Relaxed structures from a DFT study of a free-standing 1.7 nm thick (001) film of TiSi2 (Fddd); with a the shortest axis and c the longest, 8 atomic layers, with 5.1 O atoms/nm² adsorbed in an ordered layer on the top face

They can include metastable forms, forms that only their symmetry keeps from distorting, and reference structures, such as a clean host or a free molecule. Many lattices were held, and may come from another functional.

A film (1 O, 16 Si and 8 Ti atoms), relaxed in PBEsol:
25
Lattice="4.7607 0 0 -2.3597 4.1347 0 0 0 29.9" pbc="T T F"
Si 3.672 0.72 7.527
Ti 1.202 2.069 7.505
Si -1.266 3.417 7.527
Ti 2.381 0.005 9.608
Si -0.007 1.401 9.648
Si 2.408 2.742 9.649
Ti -0.003 0.005 11.767
Si 2.355 1.384 11.771
Si 0.04 2.76 11.771
Si 1.207 0.685 13.892
Ti -1.185 2.077 13.878
Si 1.184 3.467 13.891
Si 3.59 0.687 16.007
Ti 1.194 2.076 16.01
Si -1.201 3.466 16.007
Ti 2.373 0.012 18.126
Si -0.027 1.399 18.139
Si 2.414 2.759 18.139
Ti -0.005 0.012 20.312
Si 2.404 1.407 20.259
Si -0.013 2.752 20.259
Si 1.334 0.784 22.345
Si 1.051 3.385 22.346
Ti -1.187 2.082 22.663
O -1.196 2.104 24.317

A film (1 O, 16 Si and 8 Ti atoms), relaxed in PBEsol:
25
Lattice="4.7607 0 0 -2.3597 4.1347 0 0 0 29.9" pbc="T T F"
Si 3.7 0.739 7.541
Ti 1.237 2.092 7.522
Si -1.227 3.447 7.54
Ti 2.417 0.025 9.628
Si 0.027 1.422 9.666
Si 2.448 2.761 9.665
Ti 0.045 0.024 11.787
Si 2.402 1.403 11.791
Si 0.088 2.78 11.79
Si 1.26 0.698 13.909
Ti -1.132 2.09 13.903
Si 1.235 3.481 13.91
Si 3.655 0.702 16.029
Ti 1.259 2.089 16.027
Si -1.134 3.481 16.028
Ti 2.443 0.024 18.148
Si 0.036 1.419 18.158
Si 2.482 2.768 18.152
Ti 0.058 0.006 20.292
Si 2.412 1.412 20.284
Si 0.103 2.773 20.284
Ti -1.087 2.008 22.416
Si 1.268 0.579 22.496
Si 1.355 3.435 22.497
O -0.256 0.621 23.589

A film (1 O, 16 Si and 8 Ti atoms), relaxed in PBEsol:
25
Lattice="4.7607 0 0 -2.3597 4.1347 0 0 0 29.9" pbc="T T F"
Si 3.67 0.727 7.532
Ti 1.203 2.081 7.515
Si -1.264 3.43 7.534
Ti 2.377 0.025 9.617
Si -0.012 1.422 9.656
Si 2.408 2.761 9.658
Ti 0.007 0.029 11.778
Si 2.364 1.407 11.78
Si 0.052 2.784 11.779
Si 1.212 0.723 13.899
Ti -1.18 2.115 13.891
Si 1.189 3.506 13.898
Si 3.607 0.731 16.014
Ti 1.211 2.118 16.014
Si -1.181 3.512 16.018
Ti 2.391 0.073 18.138
Si -0.02 1.462 18.135
Si 2.424 2.814 18.141
Ti -0.019 0.07 20.258
Si 2.337 1.461 20.279
Si 0.01 2.806 20.282
Si 1.22 3.397 22.331
Si 1.242 0.65 22.526
Ti -1.165 2.047 22.472
O 0.024 1.163 23.64

A film (1 O, 16 Si and 8 Ti atoms), relaxed in r2SCAN:
25
Lattice="4.7607 0 0 -2.3597 4.1347 0 0 0 29.9" pbc="T T F"
Si 3.691 0.75 7.506
Ti 1.204 2.096 7.486
Si -1.279 3.438 7.507
Ti 2.381 0.036 9.587
Si -0.018 1.438 9.636
Si 2.421 2.768 9.637
Ti 0.005 0.038 11.763
Si 2.351 1.42 11.763
Si 0.059 2.79 11.762
Si 1.223 0.716 13.89
Ti -1.179 2.115 13.881
Si 1.18 3.51 13.89
Si 3.61 0.723 16.014
Ti 1.206 2.114 16.015
Si -1.197 3.514 16.018
Ti 2.389 0.063 18.148
Si -0.034 1.457 18.141
Si 2.43 2.798 18.154
Ti -0.016 0.059 20.278
Si 2.335 1.452 20.303
Si 0.019 2.786 20.297
Si 1.201 3.382 22.332
Ti -1.159 2.035 22.509
Si 1.236 0.654 22.577
O 0.048 1.161 23.691

A film (1 O, 16 Si and 8 Ti atoms), relaxed in PBEsol:
25
Lattice="4.7607 0 0 -2.3597 4.1347 0 0 0 29.9" pbc="T T F"
Si 3.664 0.719 7.541
Ti 1.198 2.07 7.526
Si -1.268 3.423 7.541
Ti 2.376 0.005 9.626
Si -0.014 1.401 9.666
Si 2.407 2.743 9.666
Ti 4.755 0.004 11.786
Si 2.352 1.383 11.788
Si 0.039 2.759 11.789
Si 1.209 0.678 13.906
Ti 3.576 2.068 13.901
Si 1.183 3.46 13.908
Si 3.582 0.678 16.027
Ti 1.191 2.065 16.026
Si -1.201 3.457 16.025
Si -0.035 1.384 18.143
Si 2.418 2.743 18.138
Ti 0.012 4.13 18.149
Ti 0.002 0.004 20.282
Si 2.338 1.377 20.261
Si 0.015 2.739 20.291
Si 1.239 0.586 22.444
Ti 3.455 2.112 22.368
Si 1.048 3.627 22.351
O 1.483 2.175 23.281

A film (1 O, 16 Si and 8 Ti atoms), relaxed in r2SCAN:
25
Lattice="4.7607 0 0 -2.3597 4.1347 0 0 0 29.9" pbc="T T F"
Si 3.681 0.724 7.518
Ti 1.195 2.068 7.503
Si -1.29 3.412 7.518
Ti 2.375 0 9.598
Si -0.026 1.402 9.649
Si 2.416 2.734 9.649
Ti 4.755 0 11.775
Si 2.34 1.383 11.775
Si 0.049 2.753 11.776
Si 1.218 0.67 13.901
Ti 3.575 2.067 13.894
Si 1.172 3.464 13.902
Si 3.595 0.673 16.03
Ti 1.194 2.067 16.026
Si -1.209 3.463 16.029
Si 2.427 2.742 18.148
Ti 2.371 0.004 18.162
Si -0.043 1.402 18.153
Ti 0.003 0.012 20.286
Si 2.337 1.387 20.291
Si 0.038 2.759 20.317
Ti 3.491 2.112 22.407
Si 1.092 3.66 22.398
Si 1.262 0.552 22.465
O 1.367 2.145 23.262
